Relaxed structures: Nb3VAs4Te4

Hydrostatic pressure was applied to Nb3VAs4Te4. The atoms and the lattice relaxed at each pressure.

Nb3VAs4Te4 (C2), spin-polarized, relaxed in PBEsol (VASP):
{"group": "C2", "cell": {"a": 6.381, "b": 12.8, "c": 6.384, "beta": 112.52}, "sites": [["As", "4c", 0.1204, 0.9987, 0.8707], ["As", "4c", 0.1303, 0.4976, 0.3791], ["Nb", "2a", 0, 0.3843, 0], ["Nb", "2a", 0, 0.6155, 0], ["Nb", "2b", 0, 0.1154, 0.5], ["Te", "4c", 0.2446, 0.7108, 0.7458], ["Te", "4c", 0.249, 0.7928, 0.2514], ["V", "2b", 0, 0.8851, 0.5]]}

Nb3VAs4Te4 (C2), at 2 GPa, spin-polarized, relaxed in r2SCAN (VASP):
{"group": "C2", "cell": {"a": 6.496, "b": 12.773, "c": 6.498, "beta": 112.43}, "sites": [["As", "4c", 0.1295, 0.5011, 0.3689], ["As", "4c", 0.1301, 0.0009, 0.8716], ["Nb", "2a", 0, 0.3808, 0], ["Nb", "2a", 0, 0.6209, 0], ["Nb", "2b", 0, 0.1164, 0.5], ["Te", "4c", 0.2465, 0.7083, 0.7459], ["Te", "4c", 0.2467, 0.2936, 0.7507], ["V", "2b", 0, 0.8739, 0.5]]}

Nb3VAs4Te4 (C2), at 2 GPa, spin-polarized, relaxed in PBEsol (VASP):
{"group": "C2", "cell": {"a": 6.324, "b": 12.774, "c": 6.326, "beta": 112.53}, "sites": [["As", "4c", 0.1194, 0.9983, 0.8723], ["As", "4c", 0.1285, 0.497, 0.3801], ["Nb", "2a", 0, 0.3845, 0], ["Nb", "2a", 0, 0.6149, 0], ["Nb", "2b", 0, 0.1144, 0.5], ["Te", "4c", 0.2443, 0.7106, 0.7454], ["Te", "4c", 0.2482, 0.7931, 0.2526], ["V", "2b", 0, 0.888, 0.5]]}

Nb3VAs4Te4 (C2), at 4 GPa, spin-polarized, relaxed in r2SCAN (VASP):
{"group": "C2", "cell": {"a": 6.443, "b": 12.713, "c": 6.445, "beta": 112.4}, "sites": [["As", "4c", 0.128, 0.0007, 0.8724], ["As", "4c", 0.1287, 0.5007, 0.3711], ["Nb", "2a", 0, 0.3812, 0], ["Nb", "2a", 0, 0.6206, 0], ["Nb", "2b", 0, 0.1164, 0.5], ["Te", "4c", 0.2464, 0.7082, 0.746], ["Te", "4c", 0.2473, 0.294, 0.7501], ["V", "2b", 0, 0.8746, 0.5]]}

Nb3VAs4Te4 (C2), at 4 GPa, spin-polarized, relaxed in PBEsol (VASP):
{"group": "C2", "cell": {"a": 6.283, "b": 12.73, "c": 6.286, "beta": 112.66}, "sites": [["As", "4c", 0.1185, 0.9983, 0.8728], ["As", "4c", 0.128, 0.497, 0.381], ["Nb", "2a", 0, 0.3843, 0], ["Nb", "2a", 0, 0.615, 0], ["Nb", "2b", 0, 0.1148, 0.5], ["Te", "4c", 0.2443, 0.7101, 0.7454], ["Te", "4c", 0.2479, 0.7937, 0.2528], ["V", "2b", 0, 0.8876, 0.5]]}

Nb3VAs4Te4 (C2), at 6 GPa, spin-polarized, relaxed in r2SCAN (VASP):
{"group": "C2", "cell": {"a": 6.392, "b": 12.663, "c": 6.395, "beta": 112.37}, "sites": [["As", "4c", 0.1261, 0.0005, 0.8732], ["As", "4c", 0.1279, 0.5003, 0.3732], ["Nb", "2a", 0, 0.3817, 0], ["Nb", "2a", 0, 0.6202, 0], ["Nb", "2b", 0, 0.1162, 0.5], ["Te", "4c", 0.2463, 0.7082, 0.7461], ["Te", "4c", 0.2479, 0.2943, 0.7497], ["V", "2b", 0, 0.8753, 0.5]]}

Nb3VAs4Te4 (C2), at 6 GPa, spin-polarized, relaxed in PBEsol (VASP):
{"group": "C2", "cell": {"a": 6.246, "b": 12.689, "c": 6.248, "beta": 112.79}, "sites": [["As", "4c", 0.1177, 0.9983, 0.8733], ["As", "4c", 0.1275, 0.4969, 0.3818], ["Nb", "2a", 0, 0.3841, 0], ["Nb", "2a", 0, 0.6151, 0], ["Nb", "2b", 0, 0.115, 0.5], ["Te", "4c", 0.2443, 0.7097, 0.7454], ["Te", "4c", 0.2477, 0.7942, 0.2529], ["V", "2b", 0, 0.8873, 0.5]]}

Nb3VAs4Te4 (C2), at 8 GPa, spin-polarized, relaxed in r2SCAN (VASP):
{"group": "C2", "cell": {"a": 6.345, "b": 12.618, "c": 6.348, "beta": 112.31}, "sites": [["As", "4c", 0.1241, 0.0002, 0.8737], ["As", "4c", 0.1275, 0.4999, 0.3754], ["Nb", "2a", 0, 0.3823, 0], ["Nb", "2a", 0, 0.6195, 0], ["Nb", "2b", 0, 0.1161, 0.5], ["Te", "4c", 0.2463, 0.7083, 0.7462], ["Te", "4c", 0.2485, 0.2944, 0.7495], ["V", "2b", 0, 0.8762, 0.5]]}

Nb3VAs4Te4 (C2), at 8 GPa, spin-polarized, relaxed in PBEsol (VASP):
{"group": "C2", "cell": {"a": 6.211, "b": 12.652, "c": 6.212, "beta": 112.91}, "sites": [["As", "4c", 0.117, 0.9983, 0.8736], ["As", "4c", 0.1271, 0.4969, 0.3826], ["Nb", "2a", 0, 0.3839, 0], ["Nb", "2a", 0, 0.6153, 0], ["Nb", "2b", 0, 0.1153, 0.5], ["Te", "4c", 0.2443, 0.7094, 0.7454], ["Te", "4c", 0.2475, 0.7947, 0.253], ["V", "2b", 0, 0.887, 0.5]]}
